Crystal record: Zn3Ga2Te2Se4 (P1)

Zn3Ga2Te2Se4 was derived from Zn3Ga2Se6 (R3; itself a constructed crystal) by replacing 33.3% of the Se by Te in an ordered pattern.

How was it computed?
Structure relaxed by HSE06 in the program VASP. Relaxed separately: r2SCAN (VASP), the machine-learned potential SevenNet-l3i5 and PBEsol (VASP).

Computing times, on virtual CPUs of a shared AMD EPYC server
Method | k-points | One run
HSE06 (VASP) | 2×2×2 | 5.3 min on 12 CPUs
PBEsol (VASP) | 5×5×5 | 3 min on 4 CPUs
r2SCAN (VASP) | 5×5×5 | 7.3 min on 16 CPUs
SevenNet-l3i5 | n/a | under 1 s on 1 CPU
One run is the wall time to compute the 11-atom cell from scratch, at fixed geometry with those k-points, plus any analysis of its bands, orbitals and charges, which differs between methods. Semilocal runs correct the energies, forces and stresses of HSE06 (VASP) for a coarse k-mesh, and a single run's time leaves them out.

Spin-orbit coupling is left out of the properties listed below, though the crystal holds Te. The HSE06 k-mesh is coarse, which can put its gap about 0.1 eV off.

What does the calculation predict?
Property | HSE06 | r2SCAN | SevenNet-l3i5 | PBEsol
Band gap (eV) | 1.86 | 1.37 | n/a | 0.86
Formation energy (eV/atom) | −0.680 | −0.659 | −0.552 | −0.503
Volume per atom (Å³) | 26.31 | 25.97 | 27.07 | 25.27
Bulk modulus (GPa) | n/a | n/a | 35 | n/a
Harmonic-mean electron mass (m_e) | n/a | 0.171 | n/a | 0.122
Harmonic-mean hole mass (m_e) | n/a | 0.37 | n/a | 0.26

In HSE06 the gap is direct; the valence edge is mainly Te p and Se p.

What is known of its stability?
At 0 K, SevenNet-l3i5 finds no imaginary vibration at the zone centre. Its HSE06 energy of mixing from Zn3Ga2Se6 and Zn3Ga2Te6 in the R3 structure is +18 meV/atom.

Where are the atoms?
Triclinic, P1 (No. 1), with a = 7.021 Å, b = 7.093 Å, c = 7.790 Å, α = 63.4°, β = 63.9°, γ = 60.4°
Zn (0.983, 0.697, 0.009), (0.703, 0.319, 0.989), (0.317, 0.991, 0.997)
Ga (0.163, 0.169, 0.515), (0.509, 0.487, 0.501)
Te (0.294, 0.295, 0.124), (0.107, 0.792, 0.615)
Se (0.624, 0.621, 0.128), (0.952, 0.958, 0.143), (0.465, 0.122, 0.623), (0.796, 0.462, 0.616)